Relaxed structures: Fm-3m LaBi(100) on Fm-3m MgO(100)

2 cells of LaBi(100) on 5 of MgO(100), with [010] along [01-3]; the film is strained by −0.2% and −0.2% in the plane and +0.3% along its normal. The learned potential PET-MAD placed the film on the substrate, for up to three pairs of terminations. DFT then relaxed up to 6 Å on each side of the interface, with the rest of the substrate held and the rest of the film rigid, and the same atoms of each slab alone.

The interface (8 Bi, 8 La, 45 Mg and 45 O atoms), relaxed in r2SCAN+rVV10:
106
Lattice="2.9591 5.9181 0 -5.9181 2.9591 0 0 0 43.2" pbc="T T F"
O -1.482 1.479 6.639
O -4.441 4.438 6.639
O -1.482 4.438 6.639
O 1.477 4.438 6.639
O -1.482 7.397 6.639
Mg -2.962 2.959 6.655
Mg -0.003 2.959 6.655
Mg -2.962 5.918 6.655
Mg -0.003 5.918 6.655
Mg 2.956 5.918 6.655
Mg -1.482 1.479 8.743
Mg -4.441 4.439 8.743
Mg -1.482 4.439 8.743
Mg 1.477 4.439 8.743
Mg -1.482 7.397 8.743
O -2.962 2.958 8.762
O -0.003 2.959 8.762
O -2.962 5.918 8.762
O -0.003 5.918 8.762
O 2.956 5.918 8.762
Mg -2.961 2.959 10.838
Mg -0.002 2.959 10.838
Mg -2.961 5.918 10.838
Mg -0.002 5.918 10.838
Mg 2.957 5.918 10.838
O -1.481 1.479 10.855
O -4.44 4.438 10.855
O -1.481 4.438 10.855
O 1.478 4.438 10.855
O -1.481 7.397 10.855
O 0 0 12.938
Mg -1.48 1.48 12.938
O -2.959 2.959 12.938
O 0 2.959 12.938
Mg -4.439 4.439 12.938
Mg -1.48 4.439 12.938
Mg 1.48 4.439 12.938
O -2.959 5.918 12.938
O 0 5.918 12.938
Mg -1.48 7.398 12.938
Mg 0 0 15.03
O -1.48 1.48 15.03
Mg -2.959 2.959 15.03
Mg 0 2.959 15.03
O -4.439 4.439 15.03
O -1.48 4.439 15.03
O 1.48 4.439 15.03
Mg -2.959 5.918 15.03
Mg 0 5.918 15.03
O -1.48 7.398 15.03
O 0 0 17.122
Mg -1.48 1.48 17.122
O -2.959 2.959 17.122
O 0 2.959 17.122
Mg -4.439 4.439 17.122
Mg -1.48 4.439 17.122
Mg 1.48 4.439 17.122
O -2.959 5.918 17.122
O 0 5.918 17.122
Mg -1.48 7.398 17.122
O -1.48 1.479 19.224
Mg -2.956 2.959 19.219
Mg -0.002 2.963 19.225
O -4.441 4.442 19.22
O -1.478 4.441 19.223
O 1.478 4.436 19.223
Mg -2.959 5.918 19.221
Mg 0.002 5.913 19.225
Mg 2.956 5.916 19.219
O -1.476 7.393 19.221
Mg -1.481 1.479 21.328
O -2.946 2.961 21.295
Mg -1.471 4.435 21.335
Mg 1.471 4.441 21.339
Mg -4.437 4.454 21.306
O -2.957 5.916 21.33
O 2.947 5.915 21.291
Mg -1.481 7.38 21.31
O 0.002 2.982 21.352
O -0.005 5.894 21.355
Mg -2.99 2.922 23.34
Mg -5.89 2.995 23.33
O -4.416 4.427 23.348
O -1.478 1.48 23.41
Mg -2.961 5.915 23.447
O -1.506 7.406 23.361
Mg 0.02 2.929 23.526
Mg -0.013 5.946 23.542
O -1.518 4.39 23.628
O 1.518 4.481 23.594
Bi 0.801 2.153 26.617
La -2.06 3.772 26.631
Bi -0.66 6.73 26.633
La 2.199 5.113 26.652
La 0.807 2.212 29.924
Bi -2.145 3.708 29.932
Bi 2.283 5.168 29.936
La -0.668 6.665 29.926
Bi 0.808 2.214 33.219
Bi -0.672 6.653 33.219
La -2.148 3.697 33.273
La 2.29 5.176 33.273
La 0.808 2.221 36.43
La -0.672 6.66 36.43
Bi -2.149 3.697 36.567
Bi 2.29 5.177 36.567

The strained slab of Fm-3m LaBi(100) alone (8 Bi and 8 La atoms), relaxed in r2SCAN+rVV10:
16
Lattice="2.9591 5.9181 0 -5.9181 2.9591 0 0 0 23.04" pbc="T T F"
Bi 0.8 2.204 6.507
Bi -0.679 6.642 6.507
La -2.159 3.683 6.664
La 2.28 5.163 6.664
La 0.804 2.202 9.863
Bi -2.155 3.682 9.9
Bi 2.283 5.161 9.9
La -0.676 6.641 9.863
Bi 0.81 2.195 13.162
La -2.146 3.678 13.216
La 2.292 5.158 13.216
Bi -0.669 6.634 13.162
La 0.81 2.202 16.373
La -0.669 6.641 16.373
Bi -2.147 3.679 16.51
Bi 2.292 5.158 16.51
